Relaxed structures from a DFT study of S on Au's site at the top of the slip by 1/6[11-2] on (111) in Au (Fm-3m)

They can include metastable forms and reference structures, such as a clean host or a free molecule. Learned potentials proposed many of the starting structures, and made any amorphous part.

A guest at one site (Au107S), relaxed in r2SCAN with the slip held:
108
Lattice="8.7494 -5.0515 0 0 10.1029 0 0.802 0.4631 21.5242" pbc="T T T"
S 1.478 1.421 0.838
Au 5.77 -1.768 1.133
Au 4.387 0.771 1.148
Au 5.895 3.283 1.135
Au 8.778 3.355 1.139
Au 1.453 5.841 1.145
Au 7.274 5.822 1.149
Au 2.885 8.403 1.139
Au 8.641 -1.702 1.197
Au 7.289 0.756 1.151
Au 3.023 3.364 1.197
Au 4.371 5.812 1.152
Au 4.347 -0.849 3.52
Au 5.826 1.687 3.532
Au 8.757 1.684 3.514
Au 1.457 4.207 3.544
Au 7.318 4.202 3.522
Au 2.908 6.735 3.516
Au 5.84 6.739 3.529
Au 1.459 9.285 3.484
Au 8.749 -3.383 3.561
Au 7.266 -0.833 3.565
Au 2.92 1.671 3.562
Au 4.4 4.217 3.568
Au 7.284 -2.519 5.926
Au 2.906 -0.008 5.908
Au 5.818 0.001 5.912
Au 8.746 0.009 5.914
Au 1.458 2.532 5.917
Au 4.381 2.533 5.931
Au 7.293 2.521 5.9
Au 8.761 5.044 5.908
Au 2.919 5.06 5.916
Au 5.848 5.051 5.913
Au 1.46 7.566 5.908
Au 4.374 7.571 5.898
Au 5.828 -1.686 8.296
Au 8.748 -1.682 8.297
Au 1.459 0.843 8.298
Au 4.374 0.839 8.295
Au 7.289 0.844 8.298
Au 2.913 3.37 8.298
Au 5.838 3.367 8.303
Au 8.749 3.368 8.285
Au 1.457 5.891 8.302
Au 4.378 5.895 8.298
Au 7.294 5.891 8.294
Au 2.917 8.419 8.287
Au 6.632 -2.905 10.741
Au 2.259 -0.384 10.746
Au 5.176 -0.381 10.745
Au 8.094 -0.377 10.746
Au 0.8 2.146 10.746
Au 3.719 2.147 10.74
Au 6.638 2.146 10.747
Au 2.262 4.674 10.748
Au 5.176 4.674 10.747
Au 8.095 4.669 10.743
Au 0.798 7.2 10.741
Au 3.72 7.203 10.741
Au 5.177 -2.066 13.136
Au 8.09 -2.063 13.128
Au 0.8 0.46 13.126
Au 3.72 0.461 13.125
Au 6.641 0.461 13.13
Au 2.261 2.988 13.125
Au 5.18 2.987 13.126
Au 8.091 2.986 13.136
Au 0.804 5.521 13.13
Au 3.717 5.522 13.128
Au 6.629 5.513 13.127
Au 2.261 8.038 13.138
Au 8.084 -3.749 15.495
Au 3.718 -1.219 15.51
Au 6.638 -1.222 15.513
Au 2.26 1.302 15.496
Au 5.187 1.303 15.496
Au 8.098 1.306 15.515
Au 0.802 3.833 15.496
Au 3.721 3.833 15.493
Au 6.632 3.83 15.51
Au 2.26 6.355 15.525
Au 5.169 6.358 15.513
Au 0.803 8.884 15.509
Au 0.774 2.131 17.848
Au 3.747 2.132 17.846
Au 6.616 -2.904 17.888
Au 2.26 -0.372 17.891
Au 5.189 -0.379 17.882
Au 8.098 -0.377 17.892
Au 6.653 2.148 17.89
Au 2.261 4.674 17.877
Au 5.172 4.675 17.89
Au 8.081 4.673 17.882
Au 0.808 7.207 17.899
Au 3.711 7.206 17.902
Au 2.261 3 20.119
Au 5.162 -2.057 20.279
Au 8.074 -2.063 20.262
Au 0.781 0.445 20.266
Au 3.737 0.442 20.262
Au 6.645 0.473 20.279
Au 5.2 2.991 20.26
Au 8.107 2.992 20.28
Au 0.801 5.509 20.284
Au 3.719 5.509 20.285
Au 6.625 5.526 20.277
Au 2.259 8.047 20.295

A guest at one site (Au107S), relaxed in r2SCAN with the slip held:
108
Lattice="8.7494 -5.0515 0 0 10.1029 0 0.802 0.4631 21.5242" pbc="T T T"
Au 7.3 0.842 1.133
Au 5.86 3.361 1.141
Au 8.75 3.393 1.1
Au 1.449 5.894 1.135
Au 4.382 5.897 1.148
Au 2.889 8.411 1.138
Au 5.808 -1.676 1.184
Au 8.748 -1.687 1.162
Au 1.46 0.829 1.18
Au 4.368 0.845 1.151
Au 2.941 3.375 1.187
Au 7.291 5.878 1.18
Au 8.75 -3.362 3.536
Au 4.359 -0.841 3.531
Au 7.288 -0.834 3.532
Au 2.923 1.691 3.55
Au 5.835 1.679 3.517
Au 8.75 1.672 3.526
Au 1.46 4.218 3.535
Au 4.39 4.211 3.532
Au 7.302 4.202 3.526
Au 2.915 6.729 3.517
Au 5.825 6.742 3.545
Au 1.447 9.253 3.525
Au 7.291 -2.524 5.906
Au 2.914 -0.003 5.905
Au 5.831 0.003 5.906
Au 8.749 -0.003 5.912
Au 1.457 2.529 5.909
Au 4.381 2.526 5.911
Au 7.291 2.525 5.897
Au 5.835 5.049 5.905
Au 2.921 5.053 5.909
Au 8.749 5.052 5.905
Au 1.458 7.576 5.897
Au 4.37 7.576 5.907
Au 5.833 -1.685 8.289
Au 8.749 -1.682 8.294
Au 1.46 0.842 8.286
Au 4.376 0.841 8.289
Au 7.287 0.844 8.287
Au 2.917 3.37 8.293
Au 5.838 3.365 8.293
Au 8.751 3.367 8.29
Au 1.458 5.897 8.288
Au 4.373 5.895 8.291
Au 7.289 5.892 8.289
Au 2.915 8.415 8.289
Au 6.631 -2.904 10.739
Au 2.262 -0.38 10.734
Au 5.185 -0.379 10.737
Au 8.095 -0.373 10.739
Au 0.802 2.145 10.735
Au 3.723 2.145 10.736
Au 6.634 2.143 10.746
Au 2.26 4.68 10.737
Au 5.17 4.672 10.737
Au 8.092 4.67 10.737
Au 0.802 7.197 10.749
Au 3.717 7.198 10.746
Au 5.18 -2.064 13.13
Au 8.093 -2.06 13.113
Au 0.803 0.46 13.114
Au 3.73 0.46 13.113
Au 6.64 0.464 13.132
Au 2.263 2.991 13.111
Au 5.173 2.987 13.129
Au 8.094 2.991 13.127
Au 0.802 5.514 13.142
Au 3.71 5.516 13.13
Au 6.625 5.511 13.113
Au 2.26 8.043 13.128
Au 8.065 -3.762 15.464
Au 3.731 -1.222 15.501
Au 6.64 -1.219 15.51
Au 2.29 1.29 15.462
Au 5.195 1.305 15.508
Au 8.1 1.314 15.517
Au 0.802 3.834 15.492
Au 3.714 3.833 15.508
Au 6.623 3.831 15.5
Au 2.253 6.364 15.52
Au 5.158 6.356 15.506
Au 0.802 8.89 15.509
Au 0.803 2.159 17.732
Au 6.614 -2.904 17.88
Au 2.279 -0.399 17.88
Au 5.186 -0.369 17.896
Au 8.093 -0.385 17.902
Au 3.742 2.149 17.878
Au 6.649 2.15 17.898
Au 2.26 4.666 17.903
Au 5.167 4.684 17.894
Au 8.073 4.655 17.883
Au 0.801 7.204 17.913
Au 3.703 7.203 17.897
S 0.816 1.042 19.973
Au 7.984 -2.079 20.34
Au 3.732 0.393 20.291
Au 6.635 0.38 20.294
Au 5.239 2.905 20.277
Au 2.368 2.981 20.341
Au 8.123 2.976 20.281
Au 3.716 5.433 20.295
Au 6.618 5.444 20.291
Au 0.799 5.461 20.287
Au 2.229 8.025 20.281
Au 5.114 7.958 20.275
